Relaxed surfaces of PbSnSe2 (R-3m)

Miller indices refer to the conventional cell with roughly a = 4.3 Å, c = 21.0 Å. A slab's termination, or an adsorbate's site, needn't be the most stable one. Unless it was free, the lattice is the bulk crystal's, which may come from another functional.

A (10-14) slab (5 Pb, 10 Se and 5 Sn atoms), relaxed in r2SCAN+rVV10:
20
Lattice="4.2874 0 0 0 8.5808 0 0 0 26.6163" pbc="T T F"
Pb 2.144 2.159 7.348
Se 0 4.343 7.298
Sn 2.144 6.418 7.361
Se 0 8.546 7.378
Sn 0 0.003 10.167
Se 2.144 2.1 10.241
Pb 0 4.283 10.23
Se 2.144 6.476 10.161
Se 0 0.048 13.294
Sn 2.144 2.148 13.308
Se 0 4.248 13.323
Pb 2.144 6.439 13.308
Pb 0 0.014 16.387
Se 2.144 2.196 16.375
Sn 0 4.293 16.449
Se 2.144 6.402 16.455
Se 0 4.331 19.238
Pb 2.144 2.138 19.268
Sn 2.144 6.46 19.255
Se 0 8.534 19.318

A (21-34) slab (8 Pb, 16 Se and 8 Sn atoms), relaxed in r2SCAN+rVV10:
32
Lattice="7.433 0 0 2.4731 11.0706 0 0 0 23.9405" pbc="T T F"
Se 4.813 2.15 7.338
Sn 3.656 5.107 7.431
Se 2.463 7.686 7.357
Pb 8.553 10.558 7.404
Pb 7.24 3.255 8.442
Se 1.086 0.452 8.495
Se 5.982 6.035 8.544
Sn 4.704 8.824 8.512
Sn 3.782 1.706 9.793
Se 2.564 4.44 9.869
Pb 8.655 7.25 9.881
Se 7.451 10.003 9.964
Se 6.182 2.804 11.039
Sn 4.943 5.519 11.137
Se 3.786 8.31 11.076
Pb 0.02 0.029 11.188
Pb 1.217 3.846 12.753
Sn 6.199 9.426 12.804
Se 2.487 1.07 12.901
Se 7.356 6.636 12.864
Se 3.692 4.942 13.976
Sn 4.888 2.169 14.148
Pb 2.487 7.696 14.06
Se 8.579 10.506 14.072
Se 7.584 3.422 15.446
Sn 6.438 6.121 15.429
Se 5.16 8.911 15.396
Pb 1.429 0.619 15.498
Pb 2.59 4.387 16.536
Sn 7.487 9.838 16.509
Se 3.856 1.725 16.603
Se 8.679 7.26 16.584

A (10-17) slab (14 Pb, 28 Se and 14 Sn atoms), relaxed in r2SCAN+rVV10:
56
Lattice="8.5749 0 0 -2.1437 11.1437 0 0 0 30.7668" pbc="T T F"
Sn 0.004 6.457 7.48
Se 2.047 4.692 7.827
Se 6.546 4.717 7.819
Pb -0.014 2.667 8.367
Pb 4.227 2.516 8.47
Se 6.373 0.424 9.067
Se 2.211 0.463 9.065
Sn 6.265 9.562 9.627
Sn 2.144 9.692 9.611
Se -0.019 7.46 10.078
Se 4.314 7.546 10.11
Pb 2.167 5.446 10.629
Pb 6.368 5.455 10.612
Se 0.013 3.256 11.189
Se 4.279 3.265 11.184
Sn 2.1 1.285 11.72
Sn 6.443 1.298 11.774
Se 2.144 10.311 12.345
Se 6.422 10.33 12.291
Pb 4.264 8.23 12.985
Pb 0.008 8.22 13.098
Se 6.443 6.149 13.768
Se 2.127 6.16 13.752
Sn -0.018 4.13 14.289
Sn 4.3 4.093 14.322
Se 2.157 2.077 14.84
Se 6.416 2.086 14.784
Pb 4.302 0.018 15.357
Pb 6.416 11.126 15.409
Se -0.014 9.066 15.927
Se 4.302 9.057 15.983
Sn 6.418 7.051 16.445
Sn 2.162 7.013 16.478
Se 0.017 4.983 17.015
Se 4.275 4.995 16.999
Pb 2.136 2.924 17.669
Pb 6.455 2.914 17.782
Se 0 0.833 18.422
Se 4.296 0.814 18.476
Sn 4.275 9.846 18.993
Sn 0.044 9.859 19.047
Se 2.131 7.888 19.578
Se 6.439 7.878 19.583
Pb -0.023 5.697 20.138
Pb 4.351 5.688 20.155
Se 6.405 3.598 20.657
Se 2.163 3.684 20.689
Sn 4.454 1.582 21.14
Sn 0 1.452 21.156
Se -0.067 10.681 21.702
Se 4.345 10.719 21.7
Pb 6.491 8.627 22.297
Pb 2.157 8.476 22.4
Se 4.173 6.427 22.948
Se 0.097 6.451 22.94
Sn 2.139 4.687 23.286

A (0001) slab (4 Pb, 8 Se and 4 Sn atoms), relaxed in r2SCAN+rVV10:
16
Lattice="4.2874 0 0 0 7.4261 0 0 0 28.4373" pbc="T T F"
Sn 0 0.145 7.506
Se 2.144 6.315 8.786
Se 0 2.422 8.926
Pb 2.144 1.344 10.611
Pb 0 4.935 10.784
Se 2.144 3.804 12.453
Se 0 7.357 12.574
Sn 2.144 6.239 14.153
Sn 0 2.424 14.284
Se 2.144 1.306 15.863
Se 0 4.86 15.985
Pb 2.144 3.729 17.653
Pb 0 7.32 17.827
Se 2.144 6.242 19.512
Se 0 2.349 19.652
Sn 2.144 1.093 20.932

A (01-18) slab (14 Pb, 28 Se and 14 Sn atoms), relaxed in r2SCAN+rVV10:
56
Lattice="8.5749 0 0 0 12.1309 0 0 0 29.5289" pbc="T T F"
Se 0.018 3.024 7.34
Sn 0.012 0.228 7.446
Pb 0.017 6.209 7.436
Se 0.024 9.142 7.364
Sn 6.627 9.242 9.25
Se 2.068 0.015 9.301
Se 6.563 0.009 9.262
Pb 2.068 3.14 9.349
Pb 6.563 3.157 9.347
Sn 2.015 9.225 9.261
Se 2.087 6.133 9.408
Se 6.553 6.128 9.359
Se 0.037 9.135 11.27
Se 0.032 3.118 11.411
Sn 0.026 6.125 11.373
Pb 4.241 0.05 11.538
Pb 0.038 0.079 11.469
Sn 4.218 6.197 11.594
Se 4.259 9.066 11.635
Se 4.28 3.048 11.708
Se 2.212 0.043 13.65
Se 2.218 6.045 13.568
Sn 2.271 3.065 13.677
Sn 6.356 3.08 13.724
Se 6.373 6.036 13.693
Pb 2.225 9.138 13.705
Pb 6.395 9.106 13.693
Se 6.392 0.036 13.76
Se 4.327 3.02 15.769
Pb 8.494 6.049 15.823
Pb 4.323 6.081 15.836
Se 4.346 9.151 15.836
Sn 4.362 12.107 15.805
Se 8.507 3.012 15.879
Sn 8.448 12.122 15.852
Se 8.501 9.142 15.961
Se 6.438 0.008 17.821
Se 6.46 6.121 17.894
Sn 6.501 8.99 17.935
Pb 6.477 3.006 17.991
Pb 2.106 2.977 18.06
Se 2.112 12.069 18.118
Sn 2.118 9.062 18.156
Se 2.106 6.052 18.259
Se 0.057 9.054 20.121
Se 0.076 3.041 20.228
Se 4.166 9.059 20.17
Pb 0.076 12.047 20.18
Pb 4.156 12.03 20.182
Se 4.156 3.047 20.267
Sn 4.092 5.944 20.279
Sn 0.128 5.962 20.268
Sn 2.132 2.827 22.083
Pb 2.127 8.978 22.093
Se 2.125 0.032 22.189
Se 2.12 6.045 22.165
